Relaxed crystal structures

TiS (I41md), relaxed in r2SCAN:
{"group": "I4_1md", "cell": {"a": 3.23, "c": 11.348}, "sites": [["Ti", "4a", 0, 0, 0], ["S", "4a", 0, 0, 0.416]]}
